Relaxed surfaces of PtCo3 (Pm-3m)

Miller indices refer to the conventional cell with roughly a = 3.6 Å. A slab's termination, or an adsorbate's site, needn't be the most stable one. Unless it was free, the lattice is the bulk crystal's, which may come from another functional.

A (111) slab (12 Co and 4 Pt atoms, net moment 23.7 μB), relaxed in RPBE:
16
Lattice="5.2244 0 0 2.6122 4.5245 0 0 0 20.6186" pbc="T T F"
Pt 0 0 7.064
Co 2.612 0.058 7.196
Co 1.356 2.233 7.196
Co 3.868 2.233 7.196
Co 1.314 0.759 9.187
Co 3.91 0.759 9.187
Co 2.612 3.007 9.187
Pt 5.224 3.016 9.284
Pt 2.612 1.508 11.334
Co 5.224 1.517 11.431
Co 3.926 3.766 11.431
Co 6.523 3.766 11.431
Co 3.968 2.291 13.423
Co 6.48 2.291 13.423
Co 5.224 4.467 13.423
Pt 0 0 13.555

A (111) slab with H added as an adsorbate (36 Co, 1 H and 12 Pt atoms, net moment 71.1 μB), relaxed in RPBE with the first 24 atoms held:
49
Lattice="7.8366 4.5245 0 0 9.0489 0 0 0 20.6186" pbc="T T F"
Pt 0 0 5.814
Pt 2.612 4.524 5.814
Pt 5.224 9.049 5.814
Co 1.356 2.233 5.946
Co 3.868 2.233 5.946
Co 0 4.582 5.946
Co 5.224 4.582 5.946
Co 1.256 6.758 5.946
Co 3.968 6.758 5.946
Co 6.48 6.758 5.946
Co 2.612 9.107 5.946
Co 6.581 11.282 5.946
Co 1.314 0.759 7.937
Co 2.612 3.007 7.937
Co 1.298 5.283 7.937
Co 3.926 5.283 7.937
Co 6.523 5.283 7.937
Co 0 7.532 7.937
Co 5.224 7.532 7.937
Co 3.91 9.808 7.937
Co 6.538 9.808 7.937
Pt 0 3.016 8.034
Pt 5.224 3.016 8.034
Pt 2.612 7.541 8.034
Pt 2.621 1.513 10.093
Pt 5.224 6.022 10.094
Pt 7.828 10.562 10.093
Co 0.004 1.524 10.177
Co 1.29 3.766 10.177
Co 3.93 3.764 10.184
Co 6.519 3.764 10.184
Co 2.608 6.048 10.177
Co 1.322 8.29 10.177
Co 3.907 8.283 10.176
Co 6.542 8.283 10.176
Co 5.224 10.57 10.185
Co 1.254 2.298 12.171
Co 3.964 2.289 12.193
Co 5.224 4.471 12.193
Co 1.358 6.823 12.171
Co 3.861 6.814 12.171
Co 6.588 6.814 12.171
Co 2.617 8.986 12.171
Co 7.832 8.986 12.171
Co 6.484 11.338 12.193
Pt 0.016 0.009 12.284
Pt 2.596 4.534 12.284
Pt 5.224 9.03 12.284
H 5.224 3.017 13.175

A (111) slab with H added as an adsorbate (36 Co, 1 H and 12 Pt atoms, net moment 71.1 μB), relaxed in RPBE with the first 24 atoms held:
49
Lattice="7.8366 4.5245 0 0 9.0489 0 0 0 20.6186" pbc="T T F"
Pt 0 0 5.814
Pt 2.612 4.524 5.814
Pt 5.224 9.049 5.814
Co 1.356 2.233 5.946
Co 3.868 2.233 5.946
Co 0 4.582 5.946
Co 5.224 4.582 5.946
Co 1.256 6.758 5.946
Co 3.968 6.758 5.946
Co 6.48 6.758 5.946
Co 2.612 9.107 5.946
Co 6.581 11.282 5.946
Co 1.314 0.759 7.937
Co 2.612 3.007 7.937
Co 1.298 5.283 7.937
Co 3.926 5.283 7.937
Co 6.523 5.283 7.937
Co 0 7.532 7.937
Co 5.224 7.532 7.937
Co 3.91 9.808 7.937
Co 6.538 9.808 7.937
Pt 0 3.016 8.034
Pt 5.224 3.016 8.034
Pt 2.612 7.541 8.034
Pt 2.607 1.512 10.091
Pt 0 6.028 10.079
Pt 5.229 6.036 10.091
Co 0 1.513 10.182
Co 1.294 3.761 10.184
Co 3.933 3.766 10.179
Co 2.614 6.045 10.175
Co 1.31 8.288 10.182
Co 3.904 8.29 10.179
Co 6.543 8.286 10.184
Co 5.223 10.57 10.175
Co 6.527 12.813 10.182
Co 1.253 2.308 12.199
Co 3.968 2.293 12.169
Co 0 4.487 12.171
Co 5.214 4.453 12.169
Co 1.351 6.816 12.164
Co 3.869 6.817 12.169
Co 6.584 6.833 12.199
Co 2.623 8.977 12.169
Co 6.486 11.34 12.164
Pt 2.612 4.529 12.288
Pt 0 9.032 12.349
Pt 5.224 9.054 12.288
H 0 1.538 13.26

A (111) slab with H added as an adsorbate (36 Co, 1 H and 12 Pt atoms, net moment 71 μB), relaxed in RPBE with the first 24 atoms held:
49
Lattice="7.8366 4.5245 0 0 9.0489 0 0 0 20.6186" pbc="T T F"
Pt 0 0 5.814
Pt 2.612 4.524 5.814
Pt 5.224 9.049 5.814
Co 1.356 2.233 5.946
Co 3.868 2.233 5.946
Co 0 4.582 5.946
Co 5.224 4.582 5.946
Co 1.256 6.758 5.946
Co 3.968 6.758 5.946
Co 6.48 6.758 5.946
Co 2.612 9.107 5.946
Co 6.581 11.282 5.946
Co 1.314 0.759 7.937
Co 2.612 3.007 7.937
Co 1.298 5.283 7.937
Co 3.926 5.283 7.937
Co 6.523 5.283 7.937
Co 0 7.532 7.937
Co 5.224 7.532 7.937
Co 3.91 9.808 7.937
Co 6.538 9.808 7.937
Pt 0 3.016 8.034
Pt 5.224 3.016 8.034
Pt 2.612 7.541 8.034
Pt 2.612 1.509 10.083
Pt 0 6.034 10.085
Pt 5.225 6.034 10.083
Co 0 1.515 10.182
Co 1.294 3.765 10.177
Co 3.931 3.766 10.179
Co 6.521 3.768 10.188
Co 2.61 6.051 10.187
Co 1.316 8.292 10.188
Co 3.906 8.291 10.179
Co 6.543 8.289 10.177
Co 5.227 10.575 10.187
Co 1.253 2.292 12.164
Co 0 4.447 12.169
Co 5.214 4.47 12.171
Co 1.369 6.808 12.195
Co 3.865 6.815 12.169
Co 6.584 6.816 12.164
Co 2.623 8.995 12.171
Co 3.972 11.339 12.169
Co 6.467 11.332 12.195
Pt 0 0.026 12.346
Pt 2.61 4.519 12.292
Pt 5.227 9.043 12.292
H 0 7.521 13.207

A (111) slab with S added as an adsorbate (36 Co, 12 Pt and 1 S atoms, net moment 70.8 μB), relaxed in RPBE with the first 24 atoms held:
49
Lattice="7.8366 4.5245 0 0 9.0489 0 0 0 20.6186" pbc="T T F"
Pt 0 0 5.814
Pt 2.612 4.524 5.814
Pt 5.224 9.049 5.814
Co 1.356 2.233 5.946
Co 3.868 2.233 5.946
Co 0 4.582 5.946
Co 5.224 4.582 5.946
Co 1.256 6.758 5.946
Co 3.968 6.758 5.946
Co 6.48 6.758 5.946
Co 2.612 9.107 5.946
Co 6.581 11.282 5.946
Co 1.314 0.759 7.937
Co 2.612 3.007 7.937
Co 1.298 5.283 7.937
Co 3.926 5.283 7.937
Co 6.523 5.283 7.937
Co 0 7.532 7.937
Co 5.224 7.532 7.937
Co 3.91 9.808 7.937
Co 6.538 9.808 7.937
Pt 0 3.016 8.034
Pt 5.224 3.016 8.034
Pt 2.612 7.541 8.034
Pt 2.624 1.515 10.082
Pt 5.225 6.02 10.082
Pt 7.826 10.564 10.082
Co 0.004 1.516 10.171
Co 1.297 3.77 10.171
Co 3.938 3.759 10.203
Co 6.511 3.759 10.203
Co 2.609 6.041 10.171
Co 1.315 8.295 10.171
Co 3.914 8.288 10.171
Co 6.536 8.288 10.171
Co 5.225 10.58 10.203
Co 1.252 2.297 12.161
Co 3.916 2.261 12.228
Co 5.225 4.527 12.227
Co 1.361 6.822 12.161
Co 3.862 6.816 12.161
Co 6.588 6.816 12.161
Co 2.616 8.985 12.161
Co 7.834 8.985 12.161
Co 6.533 11.31 12.227
Pt 0.031 0.018 12.288
Pt 2.581 4.543 12.288
Pt 5.225 9.013 12.288
S 5.225 3.017 13.845

A (111) slab with S added as an adsorbate (36 Co, 12 Pt and 1 S atoms, net moment 70.3 μB), relaxed in RPBE with the first 24 atoms held:
49
Lattice="7.8366 4.5245 0 0 9.0489 0 0 0 20.6186" pbc="T T F"
Pt 0 0 5.814
Pt 2.612 4.524 5.814
Pt 5.224 9.049 5.814
Co 1.356 2.233 5.946
Co 3.868 2.233 5.946
Co 0 4.582 5.946
Co 5.224 4.582 5.946
Co 1.256 6.758 5.946
Co 3.968 6.758 5.946
Co 6.48 6.758 5.946
Co 2.612 9.107 5.946
Co 6.581 11.282 5.946
Co 1.314 0.759 7.937
Co 2.612 3.007 7.937
Co 1.298 5.283 7.937
Co 3.926 5.283 7.937
Co 6.523 5.283 7.937
Co 0 7.532 7.937
Co 5.224 7.532 7.937
Co 3.91 9.808 7.937
Co 6.538 9.808 7.937
Pt 0 3.016 8.034
Pt 5.224 3.016 8.034
Pt 2.612 7.541 8.034
Pt 2.612 1.508 10.074
Pt 0 6.033 10.076
Pt 5.224 6.033 10.074
Co 0 1.522 10.175
Co 1.29 3.767 10.184
Co 3.93 3.764 10.175
Co 2.607 6.048 10.184
Co 1.317 8.282 10.184
Co 3.907 8.288 10.175
Co 6.547 8.292 10.184
Co 5.23 10.573 10.184
Co 6.52 12.807 10.184
Co 1.261 2.289 12.163
Co 3.964 2.288 12.163
Co 0 4.393 12.238
Co 5.225 4.472 12.163
Co 3.872 6.812 12.163
Co 6.576 6.814 12.163
Co 1.42 6.853 12.238
Co 2.612 8.996 12.163
Co 6.416 11.377 12.238
Pt 0 0.035 12.277
Pt 2.643 4.507 12.277
Pt 5.194 9.031 12.277
S 0 6.033 13.725

A (111) slab with S added as an adsorbate (36 Co, 12 Pt and 1 S atoms, net moment 70.9 μB), relaxed in RPBE with the first 24 atoms held:
49
Lattice="7.8366 4.5245 0 0 9.0489 0 0 0 20.6186" pbc="T T F"
Pt 0 0 5.814
Pt 2.612 4.524 5.814
Pt 5.224 9.049 5.814
Co 1.356 2.233 5.946
Co 3.868 2.233 5.946
Co 0 4.582 5.946
Co 5.224 4.582 5.946
Co 1.256 6.758 5.946
Co 3.968 6.758 5.946
Co 6.48 6.758 5.946
Co 2.612 9.107 5.946
Co 6.581 11.282 5.946
Co 1.314 0.759 7.937
Co 2.612 3.007 7.937
Co 1.298 5.283 7.937
Co 3.926 5.283 7.937
Co 6.523 5.283 7.937
Co 0 7.532 7.937
Co 5.224 7.532 7.937
Co 3.91 9.808 7.937
Co 6.538 9.808 7.937
Pt 0 3.016 8.034
Pt 5.224 3.016 8.034
Pt 2.612 7.541 8.034
Pt 2.601 1.517 10.083
Pt 0 6.028 10.084
Pt 5.236 6.041 10.083
Co 0 1.515 10.203
Co 1.289 3.764 10.189
Co 3.926 3.778 10.165
Co 6.546 3.779 10.187
Co 2.616 6.05 10.168
Co 1.29 8.303 10.187
Co 3.911 8.303 10.165
Co 6.548 8.289 10.189
Co 5.22 10.574 10.168
Co 1.363 2.298 12.22
Co 3.967 2.309 12.158
Co 5.209 4.447 12.159
Co 0 4.487 12.181
Co 1.344 6.82 12.16
Co 3.869 6.834 12.158
Co 6.473 6.823 12.221
Co 2.628 8.972 12.159
Co 6.493 11.345 12.159
Pt 2.624 4.557 12.277
Pt 5.212 9.081 12.277
Pt 0 9.017 12.411
S 0 1.842 13.878
